Relaxed structures from a DFT study of an adatom of W on free-standing monolayer WSi2N4

They can include metastable forms and reference structures, such as a clean host or a free molecule. Learned potentials proposed many of the starting structures, and made any amorphous part.

A slab (N144Si72W37, charge +2, net moment 4 μB), relaxed in r2SCAN+rVV10:
253
Lattice="17.354 0 0 -8.677 15.029 0 0 0 23" pbc="T T F"
N 1.441 0.835 6.917
N 4.334 0.835 6.918
N 7.225 0.835 6.922
N 10.118 0.835 6.922
N 13.01 0.835 6.922
N 15.901 0.835 6.918
N -0.006 3.34 6.918
N 2.887 3.34 6.918
N 5.78 3.34 6.921
N 8.671 3.34 6.923
N 11.564 3.34 6.923
N 14.456 3.34 6.921
N -1.452 5.845 6.922
N 1.441 5.845 6.919
N 4.333 5.845 6.922
N 7.226 5.844 6.923
N 10.118 5.844 6.923
N 13.009 5.844 6.923
N -2.898 8.349 6.922
N -0.006 8.349 6.921
N 2.887 8.349 6.921
N 5.779 8.349 6.922
N 8.672 8.349 6.923
N 11.563 8.349 6.923
N -4.344 10.854 6.922
N -1.452 10.854 6.921
N 1.441 10.854 6.921
N 4.333 10.854 6.921
N 7.225 10.854 6.922
N 10.118 10.854 6.921
N -5.79 13.358 6.918
N -2.897 13.359 6.919
N -0.005 13.359 6.921
N 2.886 13.359 6.921
N 5.778 13.359 6.919
N 8.671 13.358 6.918
Si -0.006 1.67 7.392
Si 2.887 1.67 7.392
Si 5.78 1.67 7.397
Si 8.672 1.67 7.4
Si 11.563 1.67 7.4
Si 14.455 1.67 7.397
Si -1.453 4.175 7.397
Si 1.441 4.176 7.393
Si 4.334 4.175 7.397
Si 7.226 4.175 7.4
Si 10.117 4.175 7.401
Si 13.009 4.175 7.4
Si -2.899 6.679 7.4
Si -0.006 6.68 7.398
Si 2.887 6.68 7.398
Si 5.78 6.679 7.4
Si 8.672 6.679 7.401
Si 11.563 6.679 7.401
Si -4.344 9.184 7.4
Si -1.452 9.184 7.399
Si 1.441 9.184 7.399
Si 4.333 9.184 7.399
Si 7.225 9.184 7.4
Si 10.118 9.184 7.4
Si -5.79 11.688 7.397
Si -2.898 11.689 7.398
Si -0.005 11.689 7.399
Si 2.887 11.689 7.399
Si 5.779 11.689 7.398
Si 8.671 11.688 7.397
Si -7.236 14.193 7.392
Si -4.343 14.193 7.393
Si -1.451 14.194 7.398
Si 1.441 14.194 7.399
Si 4.332 14.194 7.398
Si 7.224 14.193 7.393
N -0.007 1.67 9.136
N 2.888 1.67 9.136
N 5.778 1.671 9.141
N 8.671 1.671 9.143
N 11.564 1.671 9.143
N 14.457 1.671 9.141
N -1.452 4.173 9.141
N 1.441 4.175 9.137
N 4.333 4.173 9.141
N 7.225 4.174 9.143
N 10.118 4.175 9.143
N 13.01 4.174 9.143
N -2.899 6.679 9.143
N -0.006 6.679 9.141
N 2.887 6.679 9.141
N 5.78 6.678 9.143
N 8.672 6.679 9.143
N 11.564 6.679 9.143
N -4.345 9.184 9.143
N -1.452 9.184 9.141
N 1.44 9.184 9.141
N 4.334 9.184 9.141
N 7.226 9.184 9.143
N 10.118 9.185 9.143
N -5.792 11.689 9.141
N -2.899 11.689 9.141
N -0.006 11.689 9.141
N 2.887 11.689 9.141
N 5.78 11.689 9.141
N 8.673 11.689 9.141
N -7.236 14.193 9.136
N -4.344 14.194 9.137
N -1.452 14.195 9.141
N 1.441 14.195 9.142
N 4.333 14.195 9.141
N 7.225 14.194 9.137
W 2.888 -0.001 10.379
W 5.779 0 10.386
W 8.671 0 10.388
W 11.564 0 10.388
W 14.456 0 10.386
W 17.347 -0.001 10.379
W 1.441 2.507 10.379
W 4.333 2.505 10.388
W 7.225 2.505 10.39
W 10.117 2.505 10.39
W 13.01 2.505 10.39
W 15.902 2.505 10.388
W -0.006 5.01 10.386
W 2.887 5.01 10.386
W 5.779 5.009 10.39
W 8.671 5.01 10.39
W 11.564 5.01 10.39
W 14.456 5.009 10.39
W -1.452 7.514 10.388
W 1.441 7.514 10.387
W 4.333 7.514 10.388
W 7.226 7.514 10.39
W 10.118 7.514 10.39
W 13.009 7.514 10.39
W -2.898 10.019 10.388
W -0.006 10.019 10.388
W 2.887 10.019 10.388
W 5.779 10.019 10.388
W 8.672 10.019 10.39
W 11.563 10.019 10.39
W -4.344 12.524 10.386
W -1.452 12.524 10.387
W 1.441 12.524 10.388
W 4.333 12.524 10.387
W 7.225 12.524 10.386
W 10.118 12.524 10.388
N 0.01 1.661 11.635
N 2.871 1.661 11.635
N 5.776 1.668 11.638
N 8.671 1.669 11.637
N 11.564 1.669 11.637
N 14.459 1.668 11.638
N -1.449 4.173 11.638
N 1.441 4.171 11.633
N 4.33 4.173 11.638
N 7.224 4.174 11.638
N 10.118 4.174 11.638
N 13.011 4.174 11.638
N -2.897 6.679 11.637
N -0.005 6.678 11.635
N 2.886 6.678 11.636
N 5.778 6.679 11.637
N 8.671 6.679 11.638
N 11.564 6.68 11.638
N -4.344 9.185 11.637
N -1.452 9.184 11.636
N 1.441 9.184 11.635
N 4.333 9.184 11.636
N 7.225 9.185 11.637
N 10.118 9.185 11.638
N -5.79 11.692 11.638
N -2.899 11.69 11.636
N -0.006 11.689 11.635
N 2.887 11.689 11.635
N 5.78 11.69 11.636
N 8.671 11.692 11.638
N -7.236 14.211 11.634
N -4.347 14.196 11.633
N -1.453 14.194 11.636
N 1.441 14.194 11.636
N 4.334 14.194 11.636
N 7.228 14.196 11.633
Si -0.045 1.692 13.343
Si 2.926 1.692 13.343
Si -7.236 14.149 13.343
Si 5.792 1.673 13.373
Si 8.674 1.67 13.376
Si 11.561 1.67 13.376
Si 14.443 1.673 13.374
Si -1.461 4.184 13.373
Si 1.441 4.184 13.363
Si 4.342 4.184 13.373
Si 7.229 4.177 13.376
Si 10.117 4.175 13.377
Si 13.006 4.177 13.376
Si -2.9 6.682 13.376
Si -0.006 6.683 13.373
Si 2.888 6.683 13.373
Si 5.781 6.682 13.376
Si 8.672 6.679 13.377
Si 11.563 6.679 13.377
Si -4.343 9.181 13.376
Si -1.451 9.185 13.374
Si 1.441 9.185 13.374
Si 4.332 9.185 13.374
Si 7.224 9.181 13.376
Si 10.118 9.18 13.376
Si -5.787 11.676 13.373
Si -2.895 11.686 13.373
Si -0.005 11.689 13.374
Si 2.886 11.689 13.374
Si 5.776 11.686 13.373
Si 8.668 11.676 13.373
Si -4.336 14.189 13.363
Si -1.448 14.193 13.373
Si 1.44 14.193 13.374
Si 4.329 14.193 13.373
Si 7.217 14.189 13.363
N 1.441 0.835 13.93
N 4.333 0.834 13.865
N 7.227 0.834 13.861
N 10.117 0.834 13.86
N 13.008 0.834 13.861
N 15.902 0.834 13.865
N -0.005 3.34 13.865
N 2.886 3.34 13.865
N 5.779 3.34 13.863
N 8.672 3.339 13.86
N 11.563 3.339 13.861
N 14.456 3.34 13.863
N -1.452 5.847 13.861
N 1.441 5.844 13.859
N 4.333 5.847 13.861
N 7.225 5.845 13.86
N 10.118 5.844 13.86
N 13.01 5.845 13.861
N -2.897 8.35 13.86
N -0.005 8.35 13.858
N 2.886 8.35 13.858
N 5.778 8.35 13.86
N 8.671 8.349 13.861
N 11.564 8.349 13.861
N -4.342 10.853 13.861
N -1.451 10.854 13.858
N 1.441 10.854 13.857
N 4.332 10.854 13.858
N 7.223 10.853 13.861
N 10.118 10.854 13.863
N -5.79 13.359 13.864
N -2.899 13.359 13.859
N -0.006 13.358 13.858
N 2.887 13.358 13.858
N 5.78 13.359 13.859
N 8.671 13.359 13.865
W 1.438 0.833 16.083

A slab (N144Si72W37, charge +2, net moment 6 μB), relaxed in r2SCAN+rVV10:
253
Lattice="17.354 0 0 -8.677 15.029 0 0 0 23" pbc="T T F"
N 1.446 0.835 6.916
N 4.339 0.835 6.917
N 7.231 0.835 6.921
N 10.123 0.835 6.922
N 13.015 0.835 6.921
N 15.907 0.835 6.917
N 0 3.34 6.917
N 2.893 3.34 6.917
N 5.785 3.34 6.92
N 8.677 3.34 6.922
N 11.569 3.34 6.922
N 14.461 3.34 6.921
N -1.446 5.845 6.921
N 1.446 5.846 6.919
N 4.339 5.845 6.921
N 7.231 5.845 6.922
N 10.123 5.845 6.922
N 13.015 5.845 6.922
N -2.893 8.349 6.922
N 0 8.35 6.92
N 2.893 8.35 6.92
N 5.785 8.349 6.922
N 8.677 8.349 6.922
N 11.569 8.349 6.922
N -4.339 10.854 6.921
N -1.446 10.854 6.92
N 1.446 10.854 6.92
N 4.339 10.854 6.92
N 7.231 10.854 6.921
N 10.123 10.854 6.92
N -5.784 13.359 6.917
N -2.892 13.359 6.918
N 0 13.359 6.92
N 2.892 13.359 6.92
N 5.784 13.359 6.919
N 8.677 13.359 6.917
Si -0.001 1.67 7.391
Si 2.893 1.67 7.391
Si 5.785 1.67 7.396
Si 8.677 1.67 7.399
Si 11.569 1.67 7.399
Si 14.461 1.67 7.396
Si -1.447 4.175 7.396
Si 1.446 4.176 7.393
Si 4.339 4.175 7.396
Si 7.231 4.175 7.399
Si 10.123 4.175 7.4
Si 13.015 4.175 7.399
Si -2.893 6.68 7.399
Si 0 6.68 7.397
Si 2.893 6.68 7.397
Si 5.785 6.68 7.399
Si 8.677 6.679 7.4
Si 11.569 6.679 7.4
Si -4.339 9.184 7.399
Si -1.446 9.184 7.398
Si 1.446 9.185 7.398
Si 4.339 9.184 7.398
Si 7.231 9.184 7.399
Si 10.123 9.184 7.399
Si -5.785 11.689 7.396
Si -2.892 11.689 7.397
Si 0 11.689 7.398
Si 2.892 11.689 7.398
Si 5.784 11.689 7.397
Si 8.677 11.689 7.396
Si -7.231 14.193 7.391
Si -4.338 14.194 7.393
Si -1.446 14.194 7.397
Si 1.446 14.194 7.398
Si 4.338 14.194 7.397
Si 7.23 14.194 7.393
N -0.001 1.671 9.135
N 2.893 1.671 9.135
N 5.783 1.671 9.14
N 8.676 1.671 9.142
N 11.57 1.671 9.142
N 14.463 1.671 9.14
N -1.447 4.173 9.14
N 1.446 4.175 9.136
N 4.339 4.173 9.14
N 7.23 4.174 9.142
N 10.123 4.175 9.143
N 13.016 4.175 9.142
N -2.893 6.679 9.142
N 0 6.679 9.14
N 2.893 6.679 9.14
N 5.785 6.679 9.142
N 8.677 6.68 9.143
N 11.569 6.68 9.143
N -4.339 9.185 9.142
N -1.447 9.184 9.141
N 1.446 9.184 9.14
N 4.339 9.184 9.141
N 7.232 9.185 9.142
N 10.123 9.185 9.142
N -5.787 11.69 9.14
N -2.893 11.69 9.14
N 0 11.69 9.14
N 2.893 11.69 9.14
N 5.786 11.689 9.14
N 8.679 11.69 9.14
N -7.231 14.193 9.135
N -4.338 14.194 9.136
N -1.447 14.195 9.14
N 1.446 14.195 9.141
N 4.339 14.195 9.14
N 7.231 14.194 9.136
W 2.894 -0.001 10.378
W 5.785 0.001 10.386
W 8.677 0.001 10.387
W 11.57 0.001 10.387
W 14.462 0.001 10.386
W 17.352 -0.001 10.378
W -1.446 2.505 10.387
W 1.446 2.507 10.378
W 4.339 2.505 10.387
W 7.231 2.505 10.389
W 10.123 2.505 10.389
W 13.016 2.505 10.389
W -2.892 5.009 10.389
W 0 5.01 10.386
W 2.893 5.01 10.386
W 5.785 5.009 10.389
W 8.677 5.01 10.389
W 11.569 5.01 10.389
W -4.339 7.514 10.389
W -1.446 7.514 10.388
W 1.446 7.514 10.387
W 4.339 7.514 10.387
W 7.231 7.514 10.389
W 10.123 7.515 10.389
W -5.785 10.019 10.389
W -2.893 10.019 10.387
W 0 10.019 10.387
W 2.893 10.019 10.387
W 5.785 10.019 10.387
W 8.678 10.019 10.389
W -7.231 12.524 10.387
W -4.339 12.524 10.386
W -1.446 12.525 10.387
W 1.446 12.525 10.387
W 4.339 12.524 10.387
W 7.231 12.524 10.386
N 0.016 1.661 11.634
N 2.877 1.661 11.634
N 5.782 1.668 11.638
N 8.676 1.67 11.636
N 11.57 1.67 11.636
N 14.465 1.668 11.638
N -1.443 4.173 11.638
N 1.446 4.171 11.632
N 4.336 4.173 11.638
N 7.23 4.174 11.637
N 10.123 4.175 11.637
N 13.017 4.174 11.637
N -2.892 6.679 11.636
N 0 6.678 11.635
N 2.892 6.678 11.635
N 5.784 6.679 11.636
N 8.677 6.68 11.637
N 11.57 6.68 11.637
N -4.338 9.185 11.636
N -1.446 9.184 11.635
N 1.446 9.184 11.634
N 4.339 9.184 11.635
N 7.231 9.185 11.636
N 10.123 9.186 11.637
N -5.785 11.693 11.638
N -2.893 11.69 11.635
N 0 11.69 11.634
N 2.893 11.69 11.634
N 5.786 11.69 11.635
N 8.677 11.693 11.638
N -7.231 14.212 11.634
N -4.342 14.196 11.632
N -1.448 14.195 11.635
N 1.446 14.194 11.635
N 4.34 14.195 11.635
N 7.234 14.196 11.632
Si -0.039 1.693 13.343
Si 2.931 1.693 13.342
Si -7.231 14.149 13.343
Si 5.797 1.673 13.373
Si 8.68 1.671 13.375
Si 11.566 1.671 13.375
Si 14.449 1.673 13.373
Si -1.455 4.184 13.373
Si 1.446 4.184 13.362
Si 4.348 4.184 13.373
Si 7.235 4.177 13.375
Si 10.123 4.175 13.376
Si 13.012 4.177 13.376
Si -2.894 6.682 13.375
Si -0.001 6.683 13.372
Si 2.893 6.683 13.372
Si 5.787 6.682 13.375
Si 8.678 6.679 13.376
Si 11.569 6.679 13.376
Si -4.337 9.182 13.375
Si -1.446 9.185 13.373
Si 1.446 9.186 13.373
Si 4.338 9.185 13.373
Si 7.23 9.182 13.375
Si 10.123 9.18 13.375
Si -5.781 11.677 13.373
Si -2.889 11.687 13.372
Si 0.001 11.689 13.373
Si 2.891 11.689 13.373
Si 5.782 11.687 13.372
Si 8.674 11.677 13.373
Si -4.33 14.189 13.362
Si -1.442 14.193 13.372
Si 1.446 14.194 13.373
Si 4.335 14.193 13.372
Si 7.223 14.19 13.363
N 1.446 0.836 13.93
N 4.338 0.834 13.864
N 7.232 0.834 13.86
N 10.123 0.834 13.859
N 13.014 0.834 13.86
N 15.908 0.835 13.864
N 0.001 3.34 13.864
N 2.892 3.34 13.864
N 5.785 3.34 13.862
N 8.677 3.339 13.86
N 11.569 3.339 13.86
N 14.462 3.34 13.862
N -1.446 5.847 13.861
N 1.446 5.844 13.858
N 4.338 5.847 13.861
N 7.231 5.845 13.859
N 10.123 5.845 13.859
N 13.016 5.845 13.86
N 0.001 8.35 13.857
N 2.892 8.35 13.857
N 5.784 8.35 13.859
N 8.677 8.35 13.859
N 11.57 8.35 13.86
N -2.891 8.35 13.859
N -4.336 10.854 13.86
N -1.446 10.855 13.857
N 1.446 10.854 13.856
N 4.338 10.855 13.857
N 7.229 10.853 13.86
N 10.123 10.854 13.862
N -5.784 13.36 13.864
N -2.893 13.36 13.858
N 0 13.359 13.857
N 2.892 13.359 13.857
N 5.786 13.36 13.858
N 8.677 13.36 13.864
W 1.451 0.848 16.084

A slab (N144Si72W37, charge +1, net moment 5 μB), relaxed in r2SCAN+rVV10:
253
Lattice="17.354 0 0 -8.677 15.029 0 0 0 23" pbc="T T F"
N 1.447 0.835 6.93
N 4.339 0.835 6.935
N 7.231 0.835 6.936
N 10.123 0.835 6.935
N 13.014 0.835 6.93
N 15.908 0.835 6.929
N 0.001 3.341 6.93
N 2.893 3.34 6.935
N 5.785 3.34 6.937
N 8.677 3.34 6.937
N 11.569 3.34 6.934
N 14.461 3.341 6.93
N -1.446 5.846 6.932
N 1.447 5.845 6.935
N 4.339 5.845 6.937
N 7.231 5.845 6.937
N 10.123 5.845 6.937
N 13.015 5.845 6.935
N -2.892 8.35 6.935
N 0 8.35 6.935
N 2.893 8.349 6.936
N 5.785 8.349 6.937
N 8.677 8.349 6.937
N 11.569 8.349 6.936
N -4.338 10.854 6.935
N -1.446 10.854 6.935
N 1.446 10.854 6.935
N 4.339 10.854 6.935
N 7.231 10.854 6.935
N 10.123 10.854 6.935
N -5.783 13.358 6.932
N -2.892 13.359 6.935
N 0 13.359 6.935
N 2.891 13.358 6.932
N 5.784 13.358 6.93
N 8.678 13.358 6.931
Si 0.001 1.67 7.411
Si 2.893 1.67 7.418
Si 5.785 1.67 7.422
Si 8.677 1.67 7.422
Si 11.568 1.67 7.418
Si 14.461 1.67 7.411
Si -1.446 4.176 7.413
Si 1.447 4.175 7.418
Si 4.339 4.175 7.422
Si 7.231 4.175 7.423
Si 10.123 4.175 7.422
Si 13.015 4.175 7.418
Si -2.893 6.68 7.419
Si 0 6.68 7.419
Si 2.893 6.68 7.422
Si 5.785 6.679 7.423
Si 8.677 6.679 7.423
Si 11.569 6.68 7.422
Si -4.339 9.184 7.421
Si -1.446 9.185 7.421
Si 1.446 9.184 7.421
Si 4.339 9.184 7.422
Si 7.231 9.184 7.422
Si 10.123 9.184 7.422
Si -5.784 11.688 7.419
Si -2.892 11.689 7.421
Si 0 11.689 7.421
Si 2.892 11.688 7.419
Si 5.785 11.688 7.418
Si 8.677 11.688 7.418
Si -7.229 14.193 7.414
Si -4.338 14.194 7.419
Si -1.446 14.194 7.421
Si 1.445 14.194 7.419
Si 4.337 14.193 7.413
Si 7.231 14.193 7.411
N 0.002 1.671 9.151
N 2.892 1.671 9.158
N 5.784 1.671 9.16
N 8.677 1.671 9.16
N 11.57 1.671 9.157
N 14.46 1.671 9.151
N -1.446 4.176 9.153
N 1.447 4.173 9.158
N 4.338 4.174 9.16
N 7.231 4.175 9.161
N 10.124 4.175 9.16
N 13.015 4.173 9.157
N -2.893 6.679 9.158
N 0 6.679 9.158
N 2.893 6.679 9.16
N 5.785 6.679 9.161
N 8.677 6.679 9.161
N 11.569 6.679 9.16
N -4.339 9.184 9.159
N -1.446 9.184 9.158
N 1.447 9.184 9.159
N 4.339 9.184 9.16
N 7.231 9.185 9.16
N 10.122 9.184 9.16
N -5.785 11.689 9.158
N -2.892 11.689 9.158
N 0 11.689 9.158
N 2.893 11.689 9.158
N 5.786 11.689 9.158
N 8.675 11.689 9.158
N -7.23 14.193 9.153
N -4.339 14.195 9.158
N -1.446 14.195 9.159
N 1.446 14.194 9.158
N 4.338 14.193 9.153
N 7.231 14.192 9.151
W 0.002 -0.001 10.396
W 2.893 0 10.406
W 5.785 0 10.409
W 8.677 0 10.409
W 11.569 0 10.406
W 14.46 -0.001 10.395
W -1.446 2.507 10.395
W 1.447 2.505 10.406
W 4.339 2.505 10.41
W 7.231 2.505 10.41
W 10.123 2.505 10.41
W 13.015 2.505 10.406
W -2.893 5.01 10.406
W 0.001 5.01 10.406
W 2.893 5.01 10.41
W 5.785 5.01 10.411
W 8.677 5.01 10.411
W 11.569 5.01 10.41
W -4.339 7.515 10.409
W -1.446 7.515 10.408
W 1.446 7.515 10.409
W 4.339 7.514 10.41
W 7.231 7.514 10.411
W 10.123 7.514 10.41
W -5.785 10.019 10.409
W -2.892 10.019 10.408
W 0 10.019 10.408
W 2.892 10.019 10.409
W 5.785 10.019 10.41
W 8.677 10.019 10.41
W -7.231 12.524 10.406
W -4.338 12.524 10.408
W -1.446 12.524 10.408
W 1.446 12.524 10.408
W 4.338 12.523 10.406
W 7.231 12.523 10.406
N -0.015 1.661 11.652
N 2.889 1.668 11.661
N 5.784 1.669 11.661
N 8.678 1.669 11.661
N 11.573 1.668 11.661
N 14.477 1.661 11.652
N -1.446 4.17 11.655
N 1.443 4.173 11.661
N 4.337 4.174 11.661
N 7.231 4.174 11.661
N 10.124 4.174 11.661
N 13.019 4.173 11.661
N -2.892 6.678 11.659
N 0 6.678 11.659
N 2.892 6.679 11.661
N 5.785 6.68 11.662
N 8.677 6.68 11.661
N 11.57 6.679 11.661
N -4.338 9.184 11.659
N -1.446 9.184 11.659
N 1.446 9.184 11.659
N 4.339 9.185 11.661
N 7.231 9.186 11.661
N 10.123 9.185 11.661
N -5.786 11.69 11.659
N -2.893 11.689 11.659
N 0 11.689 11.659
N 2.894 11.69 11.659
N 5.785 11.693 11.661
N 8.677 11.693 11.661
N -7.234 14.196 11.654
N -4.34 14.194 11.659
N -1.446 14.194 11.659
N 1.448 14.194 11.659
N 4.342 14.196 11.654
N 7.231 14.212 11.653
Si 0.042 1.695 13.355
Si 2.906 1.673 13.392
Si 5.788 1.671 13.395
Si 8.674 1.671 13.395
Si 11.556 1.673 13.392
Si 14.419 1.695 13.354
Si -1.446 4.184 13.381
Si 1.456 4.184 13.392
Si 4.343 4.177 13.395
Si 7.231 4.175 13.396
Si 10.119 4.177 13.395
Si 13.006 4.184 13.392
Si -2.893 6.683 13.392
Si 0.001 6.683 13.392
Si 2.894 6.682 13.395
Si 5.785 6.679 13.396
Si 8.676 6.679 13.396
Si 11.567 6.682 13.395
Si -4.338 9.185 13.394
Si -1.446 9.185 13.393
Si 1.446 9.185 13.394
Si 4.338 9.181 13.395
Si 7.231 9.18 13.395
Si 10.124 9.181 13.395
Si -5.782 11.687 13.392
Si -2.891 11.689 13.393
Si -0.001 11.689 13.393
Si 2.89 11.687 13.392
Si 5.781 11.676 13.392
Si 8.681 11.676 13.392
Si 7.231 14.145 13.356
Si -7.223 14.189 13.381
Si -4.335 14.193 13.392
Si -1.446 14.194 13.393
Si 1.443 14.193 13.392
Si 4.331 14.189 13.381
N 1.445 0.835 13.889
N 4.34 0.834 13.888
N 7.231 0.834 13.886
N 10.122 0.834 13.888
N 13.017 0.835 13.889
N 15.908 0.836 13.941
N -0.001 3.339 13.89
N 2.892 3.34 13.889
N 5.785 3.339 13.887
N 8.677 3.339 13.887
N 11.569 3.34 13.889
N 14.463 3.338 13.889
N -1.446 5.843 13.885
N 1.446 5.846 13.888
N 4.338 5.845 13.887
N 7.231 5.845 13.887
N 10.124 5.845 13.887
N 13.016 5.846 13.888
N -2.892 8.349 13.885
N 0 8.349 13.885
N 2.892 8.35 13.886
N 5.784 8.349 13.887
N 8.678 8.349 13.887
N 11.57 8.35 13.886
N -4.338 10.855 13.885
N -1.446 10.854 13.884
N 1.446 10.855 13.885
N 4.337 10.853 13.888
N 7.231 10.854 13.889
N 10.125 10.854 13.887
N -5.786 13.36 13.885
N -2.892 13.359 13.885
N 0 13.359 13.885
N 2.894 13.36 13.885
N 5.785 13.36 13.889
N 8.677 13.36 13.889
W 15.907 0.859 16.071

A slab (N144Si72W37, net moment 6 μB), relaxed in r2SCAN+rVV10:
253
Lattice="17.354 0 0 -8.677 15.029 0 0 0 23" pbc="T T F"
N 1.446 0.835 6.693
N 4.338 0.835 6.692
N 7.231 0.835 6.692
N 10.123 0.835 6.692
N 13.016 0.835 6.692
N 15.908 0.835 6.693
N 0 3.34 6.693
N 2.892 3.34 6.693
N 5.785 3.34 6.692
N 8.677 3.34 6.692
N 11.57 3.34 6.692
N 14.462 3.34 6.693
N -1.446 5.845 6.693
N 1.446 5.845 6.693
N 4.338 5.845 6.692
N 7.231 5.845 6.691
N 10.123 5.845 6.691
N 13.016 5.845 6.692
N -2.892 8.349 6.692
N 0 8.349 6.692
N 2.892 8.349 6.692
N 5.785 8.349 6.692
N 8.677 8.35 6.691
N 11.57 8.349 6.692
N -4.338 10.854 6.692
N -1.446 10.854 6.692
N 1.446 10.854 6.692
N 4.339 10.854 6.692
N 7.231 10.854 6.692
N 10.123 10.854 6.692
N -5.785 13.359 6.692
N -2.892 13.359 6.692
N 0 13.359 6.692
N 2.892 13.359 6.692
N 5.785 13.359 6.692
N 8.677 13.359 6.692
Si 0 1.67 7.186
Si 2.892 1.67 7.186
Si 5.785 1.67 7.185
Si 8.677 1.67 7.185
Si 11.569 1.67 7.185
Si 14.462 1.67 7.186
Si -1.446 4.175 7.186
Si 1.446 4.175 7.186
Si 4.339 4.175 7.185
Si 7.231 4.175 7.185
Si 10.123 4.175 7.185
Si 13.016 4.175 7.185
Si -2.892 6.68 7.185
Si 0 6.68 7.186
Si 2.892 6.68 7.185
Si 5.785 6.68 7.185
Si 8.677 6.68 7.184
Si 11.569 6.68 7.185
Si -4.338 9.184 7.185
Si -1.446 9.184 7.185
Si 1.446 9.184 7.185
Si 4.339 9.184 7.185
Si 7.231 9.184 7.184
Si 10.123 9.184 7.184
Si -5.785 11.689 7.185
Si -2.892 11.689 7.185
Si 0 11.689 7.185
Si 2.892 11.689 7.185
Si 5.785 11.689 7.185
Si 8.677 11.689 7.185
Si -7.231 14.194 7.186
Si -4.338 14.194 7.185
Si -1.446 14.194 7.185
Si 1.446 14.194 7.185
Si 4.339 14.194 7.185
Si 7.231 14.194 7.186
N 0 1.67 8.92
N 2.893 1.67 8.92
N 5.785 1.67 8.919
N 8.677 1.67 8.919
N 11.57 1.67 8.919
N 14.462 1.67 8.92
N -1.446 4.175 8.92
N 1.446 4.175 8.92
N 4.339 4.175 8.92
N 7.231 4.175 8.919
N 10.123 4.175 8.919
N 13.016 4.175 8.919
N -2.892 6.68 8.919
N 0 6.68 8.92
N 2.892 6.68 8.92
N 5.785 6.68 8.919
N 8.677 6.68 8.919
N 11.57 6.68 8.919
N -4.338 9.184 8.919
N -1.446 9.184 8.919
N 1.446 9.184 8.919
N 4.339 9.184 8.919
N 7.231 9.184 8.919
N 10.123 9.184 8.919
N -5.785 11.689 8.919
N -2.892 11.689 8.919
N 0 11.689 8.919
N 2.892 11.689 8.919
N 5.785 11.689 8.919
N 8.677 11.689 8.919
N -7.231 14.194 8.92
N -4.339 14.194 8.919
N -1.446 14.194 8.919
N 1.446 14.194 8.919
N 4.339 14.194 8.919
N 7.231 14.195 8.92
W 0 0 10.17
W 2.893 0 10.17
W 5.785 0 10.17
W 8.677 0 10.17
W 11.569 0 10.17
W 14.462 0 10.17
W -1.446 2.505 10.171
W 1.446 2.505 10.171
W 4.339 2.505 10.171
W 7.231 2.505 10.17
W 10.123 2.505 10.17
W 13.016 2.505 10.17
W -2.892 5.01 10.17
W 0 5.01 10.171
W 2.893 5.01 10.171
W 5.785 5.01 10.17
W 8.677 5.01 10.169
W 11.569 5.01 10.17
W -4.338 7.515 10.17
W -1.446 7.515 10.17
W 1.446 7.515 10.17
W 4.339 7.515 10.17
W 7.231 7.515 10.169
W 10.123 7.514 10.169
W -5.785 10.019 10.169
W -2.892 10.019 10.17
W 0 10.019 10.17
W 2.892 10.019 10.17
W 5.785 10.019 10.169
W 8.677 10.019 10.169
W -7.231 12.524 10.17
W -4.338 12.524 10.17
W -1.446 12.524 10.17
W 1.446 12.524 10.17
W 4.339 12.524 10.17
W 7.231 12.524 10.169
N 0.002 1.669 11.423
N 2.891 1.669 11.423
N 5.785 1.67 11.421
N 8.677 1.67 11.42
N 11.569 1.67 11.42
N 14.461 1.67 11.421
N -1.446 4.175 11.422
N 1.446 4.175 11.421
N 4.339 4.175 11.421
N 7.231 4.175 11.42
N 10.123 4.175 11.42
N 13.015 4.175 11.421
N -2.892 6.68 11.421
N 0 6.68 11.421
N 2.893 6.68 11.421
N 5.785 6.68 11.42
N 8.677 6.68 11.42
N 11.569 6.68 11.42
N -4.338 9.184 11.42
N -1.446 9.185 11.421
N 1.446 9.185 11.421
N 4.339 9.185 11.42
N 7.231 9.184 11.42
N 10.123 9.184 11.42
N -5.785 11.689 11.42
N -2.892 11.689 11.421
N 0 11.689 11.42
N 2.892 11.689 11.42
N 5.785 11.689 11.42
N 8.677 11.689 11.42
N -7.231 14.196 11.422
N -4.338 14.194 11.421
N -1.446 14.194 11.421
N 1.446 14.194 11.42
N 4.338 14.194 11.42
N 7.231 14.194 11.42
Si -0.009 1.676 13.156
Si 2.902 1.675 13.155
Si 5.788 1.67 13.156
Si 8.678 1.67 13.155
Si 11.569 1.67 13.155
Si 14.459 1.671 13.156
Si -1.448 4.177 13.156
Si 1.446 4.177 13.155
Si 4.341 4.177 13.156
Si 7.232 4.175 13.155
Si 10.123 4.175 13.154
Si 13.015 4.175 13.155
Si -2.893 6.68 13.155
Si 0 6.68 13.156
Si 2.893 6.68 13.156
Si 5.785 6.68 13.155
Si 8.677 6.679 13.154
Si 11.569 6.68 13.154
Si -4.338 9.184 13.154
Si -1.446 9.185 13.155
Si 1.446 9.185 13.155
Si 4.338 9.185 13.155
Si 7.231 9.184 13.154
Si 10.123 9.184 13.154
Si -5.783 11.687 13.155
Si -2.892 11.689 13.155
Si 0 11.689 13.155
Si 2.892 11.689 13.155
Si 5.784 11.689 13.155
Si 8.676 11.686 13.154
Si -7.231 14.184 13.153
Si -4.337 14.193 13.155
Si -1.445 14.194 13.155
Si 1.446 14.194 13.155
Si 4.338 14.194 13.155
Si 7.229 14.193 13.154
N 4.342 0.834 13.648
N 7.232 0.835 13.648
N 10.123 0.835 13.647
N 13.014 0.835 13.648
N 15.905 0.835 13.647
N -0.001 3.343 13.648
N 2.893 3.343 13.647
N 5.785 3.34 13.648
N 8.677 3.34 13.647
N 11.569 3.34 13.647
N 14.461 3.34 13.648
N -1.447 5.846 13.649
N 1.446 5.846 13.648
N 4.339 5.846 13.648
N 7.231 5.845 13.647
N 10.123 5.845 13.647
N 13.016 5.845 13.647
N -2.892 8.35 13.647
N 2.892 8.35 13.648
N 5.785 8.35 13.647
N 8.677 8.349 13.646
N 11.57 8.349 13.647
N 0 8.35 13.648
N -4.338 10.854 13.648
N -1.446 10.854 13.648
N 1.446 10.855 13.647
N 4.338 10.854 13.647
N 7.23 10.853 13.647
N 10.123 10.854 13.647
N -5.783 13.357 13.647
N -2.892 13.359 13.648
N 0 13.359 13.647
N 2.892 13.359 13.647
N 5.784 13.359 13.647
N 8.675 13.357 13.646
N 1.446 0.835 13.651
W 1.423 0.883 16.309
